Relaxed crystal structures

YAgS2 (R-3m), relaxed in r2SCAN:
{"group": "R-3m", "cell": {"a": 4.006, "c": 18.502}, "sites": [["Ag", "3a", 0, 0, 0], ["Y", "3b", 0, 0, 0.5], ["S", "6c", 0, 0, 0.2468]]}

AgSbS2 (R-3m), relaxed in r2SCAN:
{"group": "R-3m", "cell": {"a": 3.951, "c": 18.904}, "sites": [["Ag", "3a", 0, 0, 0], ["Sb", "3b", 0, 0, 0.5], ["S", "6c", 0, 0, 0.2502]]}

AgInS2 (Fd-3m), relaxed in r2SCAN:
{"group": "Fd-3m", "origin": 2, "cell": {"a": 10.839}, "sites": [["Ag", "16c", 0, 0, 0], ["In", "16d", 0.5, 0.5, 0.5], ["S", "32e", 0.2549, 0.2549, 0.2549]]}

AgInS2 (R-3m), relaxed in r2SCANh:
{"group": "R-3m", "cell": {"a": 3.779, "c": 19.332}, "sites": [["Ag", "3a", 0, 0, 0], ["In", "3b", 0, 0, 0.5], ["S", "6c", 0, 0, 0.2434]]}

AgInS2 (I-42d), relaxed in r2SCANh:
{"group": "I-42d", "cell": {"a": 5.896, "c": 11.307}, "sites": [["Ag", "4a", 0, 0, 0], ["In", "4b", 0, 0, 0.5], ["S", "8d", 0.2638, 0.25, 0.125]]}

AgPt2S3 (P-3m1), relaxed in r2SCAN:
{"group": "P-3m1", "cell": {"a": 7.103, "c": 5.157}, "sites": [["Ag", "2d", "1/3", "2/3", 0.6235], ["Pt", "1a", 0, 0, 0], ["Pt", "3e", 0.5, 0, 0], ["S", "6i", 0.1727, 0.8273, 0.2295]]}

AgPt2S3 (R-3m), relaxed in r2SCAN:
{"group": "R-3m", "cell": {"a": 7.068, "c": 15.998}, "sites": [["Ag", "6c", 0, 0, 0.2091], ["Pt", "3a", 0, 0, 0], ["Pt", "9e", 0.5, 0, 0], ["S", "18h", 0.1689, 0.8311, 0.0746]]}

AgPt2S3 (C2/m), relaxed in r2SCAN:
{"group": "C2/m", "cell": {"a": 12.348, "b": 7.068, "c": 7.782, "beta": 138.22}, "sites": [["Ag", "4i", 0.8381, 0, 0.374], ["Pt", "2a", 0, 0, 0], ["Pt", "2b", 0, 0.5, 0], ["Pt", "4e", 0.25, 0.25, 0], ["S", "4i", 0.2781, 0, 0.2288], ["S", "8j", 0.0212, 0.2506, 0.2275]]}

AgPt2S3 (P42/mmc), relaxed in r2SCAN:
{"group": "P4_2/mmc", "cell": {"a": 3.544, "c": 19.06}, "sites": [["Ag", "2c", 0, 0.5, 0], ["Pt", "4i", 0, 0.5, 0.3293], ["S", "2e", 0, 0, 0.25], ["S", "4g", 0, 0, 0.0911]]}
